Relaxed surfaces of Zr2CN (R-3m)

Miller indices refer to the conventional cell with roughly a = 3.3 Å, c = 16.1 Å. A slab's termination, or an adsorbate's site, needn't be the most stable one. Unless it was free, the lattice is the bulk crystal's, which may come from another functional.

A (10-14) slab with OH added as an adsorbate (8 C, 1 H, 8 N, 1 O and 16 Zr atoms), relaxed in RPBE with the first 16 atoms held:
34
Lattice="6.615 0 0 0 6.618 0 0 0 22.0366" pbc="T T F"
N 1.654 1.664 6.275
N 4.961 1.664 6.275
C 1.654 4.951 6.261
C 4.961 4.951 6.261
Zr 0 3.317 6.388
Zr 3.308 3.317 6.388
Zr 0 6.612 6.36
Zr 3.308 6.612 6.36
N 0 3.308 8.522
N 3.308 3.308 8.522
Zr 1.654 1.629 8.634
Zr 4.961 1.629 8.634
Zr 1.654 4.99 8.632
Zr 4.961 4.99 8.632
C 0 6.615 8.552
C 3.308 6.615 8.552
Zr 0.019 0 10.919
Zr 0.026 3.305 10.934
Zr 3.284 3.303 10.934
Zr 3.287 6.617 10.917
C 1.654 1.658 10.987
C 4.962 1.658 10.973
N 1.653 4.956 10.974
N 4.961 4.956 11.017
Zr 1.655 1.642 13.185
Zr 4.961 1.653 13.165
Zr 4.96 4.953 13.158
N 3.32 6.612 13.234
N 6.597 6.616 13.227
C 3.32 3.301 13.266
C 6.608 3.307 13.277
Zr 1.653 4.948 13.54
O 1.674 5.155 15.531
H 1.321 4.653 16.274

A (10-14) slab with OH added as an adsorbate (8 C, 1 H, 8 N, 1 O and 16 Zr atoms), relaxed in RPBE with the first 16 atoms held:
34
Lattice="6.615 0 0 0 6.618 0 0 0 22.0366" pbc="T T F"
N 1.654 1.664 6.275
N 4.961 1.664 6.275
C 1.654 4.951 6.261
C 4.961 4.951 6.261
Zr 0 3.317 6.388
Zr 3.308 3.317 6.388
Zr 0 6.612 6.36
Zr 3.308 6.612 6.36
N 0 3.308 8.522
N 3.308 3.308 8.522
Zr 1.654 1.629 8.634
Zr 4.961 1.629 8.634
Zr 1.654 4.99 8.632
Zr 4.961 4.99 8.632
C 0 6.615 8.552
C 3.308 6.615 8.552
Zr 0.017 0.02 10.92
Zr 3.289 0.02 10.915
Zr 0.033 3.288 10.929
Zr 3.278 3.287 10.926
C 1.654 1.654 11.023
C 4.962 1.664 10.96
N 4.962 4.954 10.991
N 1.653 4.959 11.052
Zr 4.961 1.639 13.146
Zr 4.96 4.963 13.123
N 3.426 6.603 13.116
N 6.479 6.605 13.133
Zr 1.663 1.61 13.316
C 0.032 3.313 13.314
C 3.28 3.31 13.303
Zr 1.664 4.976 13.336
O 1.719 6.488 15.035
H 0.887 6.486 15.54

A (10-14) slab (8 C, 8 N and 16 Zr atoms), relaxed in RPBE with the first 16 atoms held:
32
Lattice="6.615 0 0 0 6.618 0 0 0 22.0366" pbc="T T F"
N 1.654 1.664 6.275
N 4.961 1.664 6.275
C 1.654 4.951 6.261
C 4.961 4.951 6.261
Zr 0 3.317 6.388
Zr 3.308 3.317 6.388
Zr 0 6.612 6.36
Zr 3.308 6.612 6.36
N 0 3.308 8.522
N 3.308 3.308 8.522
Zr 1.654 1.629 8.634
Zr 4.961 1.629 8.634
Zr 1.654 4.99 8.632
Zr 4.961 4.99 8.632
C 0 6.615 8.552
C 3.308 6.615 8.552
Zr 0.001 0.023 10.899
Zr 3.307 0.023 10.899
Zr 0.001 3.283 10.9
Zr 3.307 3.283 10.901
C 1.654 1.658 10.985
C 4.961 1.657 10.985
N 1.654 4.962 11.021
N 4.962 4.962 11.019
Zr 4.963 4.955 13.15
Zr 1.653 1.66 13.174
Zr 4.963 1.658 13.174
Zr 1.653 4.954 13.151
C 0 3.321 13.278
C 3.308 3.32 13.281
N 0.001 6.607 13.265
N 3.308 6.608 13.266
